Relaxed structures: Pnma LaAsTe(001) on F-43m SiC(110)

2 cells of LaAsTe(001) on 5 of SiC(110), with [010] along [001]; the film is strained by +4.0% and −2.6% in the plane and −0.1% along its normal. The learned potential PET-MAD placed the film on the substrate, for up to three pairs of terminations. DFT then relaxed up to 6 Å on each side of the interface, with the rest of the substrate held and the rest of the film rigid, and the same atoms of each slab alone.

The interface (20 As, 60 C, 20 La, 60 Si and 20 Te atoms), relaxed in r2SCAN+rVV10:
180
Lattice="0 4.3503 0 -15.3808 0 0 0 0 57.6" pbc="T T F"
C -12.307 1.129 7.171
C -9.231 1.129 7.171
C -6.155 1.129 7.171
C -3.079 1.129 7.171
C -0.002 1.129 7.171
Si -13.846 1.952 7.409
Si -10.77 1.952 7.409
Si -7.694 1.952 7.409
Si -4.618 1.952 7.409
Si -1.542 1.952 7.409
Si -12.306 0.003 8.64
Si -9.23 0.003 8.64
Si -6.154 0.003 8.64
Si -3.077 0.003 8.64
Si -0.001 0.003 8.64
C -13.845 3.291 8.678
C -10.768 3.291 8.678
C -7.692 3.291 8.678
C -4.616 3.291 8.678
C -1.54 3.291 8.678
C -12.306 1.085 10.222
C -9.23 1.085 10.222
C -6.154 1.085 10.222
C -3.078 1.085 10.222
C -0.002 1.085 10.222
Si -13.844 2.173 10.248
Si -10.768 2.173 10.248
Si -7.692 2.173 10.248
Si -4.616 2.173 10.248
Si -1.539 2.173 10.248
Si -12.306 0.003 11.763
Si -9.229 0.003 11.763
Si -6.153 0.003 11.763
Si -3.077 0.003 11.763
Si -0.001 0.003 11.763
C -13.844 3.267 11.767
C -10.768 3.267 11.767
C -7.692 3.267 11.767
C -4.616 3.267 11.767
C -1.54 3.267 11.767
C -12.305 1.088 13.302
C -9.229 1.088 13.302
C -6.152 1.088 13.302
C -3.076 1.088 13.302
C 0 1.088 13.302
Si -13.843 2.175 13.302
Si -10.767 2.175 13.302
Si -7.69 2.175 13.302
Si -4.614 2.175 13.302
Si -1.538 2.175 13.302
Si -12.305 0 14.84
Si -9.229 0 14.84
Si -6.152 0 14.84
Si -3.076 0 14.84
Si 0 0 14.84
C -13.843 3.263 14.84
C -10.767 3.263 14.84
C -7.69 3.263 14.84
C -4.614 3.263 14.84
C -1.538 3.263 14.84
C -12.305 1.088 16.378
C -9.229 1.088 16.378
C -6.152 1.088 16.378
C -3.076 1.088 16.378
C 0 1.088 16.378
Si -13.843 2.175 16.378
Si -10.767 2.175 16.378
Si -7.69 2.175 16.378
Si -4.614 2.175 16.378
Si -1.538 2.175 16.378
Si -12.305 0 17.916
Si -9.229 0 17.916
Si -6.152 0 17.916
Si -3.076 0 17.916
Si 0 0 17.916
C -13.843 3.263 17.916
C -10.767 3.263 17.916
C -7.69 3.263 17.916
C -4.614 3.263 17.916
C -1.538 3.263 17.916
C -12.303 1.095 19.438
Si -13.849 2.172 19.448
C -9.226 1.085 19.469
C -6.154 1.092 19.454
C -3.077 1.083 19.466
C -0.003 1.088 19.457
Si -10.755 2.176 19.451
Si -7.694 2.179 19.466
Si -4.609 2.177 19.462
Si -1.547 2.177 19.457
Si -12.302 4.334 20.934
Si -9.222 0 21.02
C -1.542 3.245 20.994
C -13.846 3.259 20.983
C -10.757 3.257 20.983
C -7.698 3.25 21.017
C -4.613 3.259 21
Si -6.156 4.34 20.973
Si -3.075 4.348 21.018
Si -0.01 4.336 20.98
C -12.308 1.133 22.461
C -6.154 1.129 22.518
Si -13.841 2.182 22.545
Si -10.757 2.167 22.545
C -15.358 1.097 22.552
C -9.235 1.081 22.605
C -3.077 1.093 22.58
Si -7.705 2.177 22.617
Si -4.598 2.182 22.574
Si -1.536 2.16 22.581
Si -12.278 4.169 23.689
Si -0.007 4.122 23.847
Si -6.17 4.152 23.765
C -10.825 3.24 24.038
C -1.509 3.264 24.017
C -13.793 3.295 24.089
C -7.675 3.289 24.125
C -4.626 3.291 24.079
Si -9.262 4.223 24.101
Si -3.032 4.247 24.071
Te -9.972 0.757 26.445
Te -2.871 0.8 26.443
La -12.497 2.732 26.414
La -5.25 2.863 26.578
As -0.024 2.707 27.499
As -7.986 2.553 27.779
As -14.053 0.556 28.325
As -6.532 0.651 28.486
La -1.499 0.53 29.594
Te -11.675 2.688 29.604
Te -3.888 2.728 29.649
La -9.261 0.477 29.745
La -13.064 0.516 31.588
La -5.374 0.516 31.588
Te -7.802 2.696 31.632
Te -0.111 2.696 31.632
As -10.259 0.612 32.803
As -2.569 0.612 32.803
As -11.584 2.617 33.593
As -3.894 2.617 33.593
Te -14.052 0.522 34.767
Te -6.362 0.522 34.767
La -8.787 2.703 34.814
La -1.096 2.703 34.814
Te -10.205 0.522 36.806
Te -2.515 0.522 36.806
La -12.63 2.702 36.757
La -4.94 2.702 36.757
As -7.74 2.621 37.979
As -0.05 2.621 37.979
As -14.106 0.602 38.769
As -6.415 0.602 38.769
Te -11.648 2.696 39.938
Te -3.957 2.696 39.938
La -9.22 0.518 39.986
La -1.53 0.518 39.986
La -13.064 0.516 41.935
La -5.374 0.516 41.935
Te -7.802 2.696 41.979
Te -0.111 2.696 41.979
As -10.259 0.612 43.15
As -2.569 0.612 43.15
As -11.584 2.617 43.94
As -3.894 2.617 43.94
Te -14.052 0.522 45.114
Te -6.362 0.522 45.114
La -8.787 2.703 45.161
La -1.096 2.703 45.161
Te -10.338 0.515 46.965
Te -2.647 0.515 46.965
La -12.68 2.692 47.204
La -4.99 2.692 47.204
As -7.721 2.688 48.399
As -0.031 2.688 48.399
As -14.136 0.553 49.26
As -6.446 0.553 49.26
La -9.463 0.512 49.92
La -1.772 0.512 49.92
Te -11.606 2.682 50.492
Te -3.916 2.682 50.492

The strained slab of Pnma LaAsTe(001) alone (20 As, 20 La and 20 Te atoms), relaxed in r2SCAN+rVV10:
60
Lattice="0 4.3503 0 -15.3808 0 0 0 0 38.4" pbc="T T F"
Te -10.132 0.469 7.161
Te -2.442 0.469 7.161
La -12.342 2.645 7.632
La -4.651 2.645 7.632
As -15.375 2.649 8.328
As -7.684 2.649 8.328
As -14.035 0.469 9.222
As -6.344 0.469 9.222
La -9.12 0.472 10.406
La -1.429 0.472 10.406
Te -11.483 2.646 10.596
Te -3.792 2.646 10.596
La -13.02 0.461 12.418
La -5.33 0.461 12.418
Te -7.758 2.641 12.461
Te -0.067 2.641 12.461
As -10.215 0.557 13.632
As -2.525 0.557 13.632
As -11.54 2.562 14.422
As -3.85 2.562 14.422
Te -14.008 0.467 15.596
Te -6.318 0.467 15.596
La -8.743 2.648 15.643
La -1.052 2.648 15.643
Te -10.161 0.467 17.635
Te -2.471 0.467 17.635
La -12.586 2.647 17.587
La -4.896 2.647 17.587
As -7.696 2.566 18.808
As -0.006 2.566 18.808
As -14.062 0.547 19.598
As -6.371 0.547 19.598
La -9.176 0.463 20.816
La -1.486 0.463 20.816
Te -11.604 2.641 20.768
Te -3.913 2.641 20.768
La -13.02 0.461 22.765
La -5.33 0.461 22.765
Te -7.758 2.641 22.808
Te -0.067 2.641 22.808
As -10.215 0.557 23.979
As -2.525 0.557 23.979
As -11.54 2.562 24.769
As -3.85 2.562 24.769
Te -14.008 0.467 25.943
Te -6.318 0.467 25.943
La -8.743 2.648 25.99
La -1.052 2.648 25.99
Te -10.294 0.46 27.795
Te -2.603 0.46 27.795
La -12.636 2.636 28.034
La -4.946 2.636 28.034
As -15.368 2.633 29.228
As -7.677 2.633 29.228
As -14.092 0.498 30.089
As -6.402 0.498 30.089
La -9.419 0.457 30.75
La -1.728 0.457 30.75
Te -11.562 2.627 31.322
Te -3.872 2.627 31.322
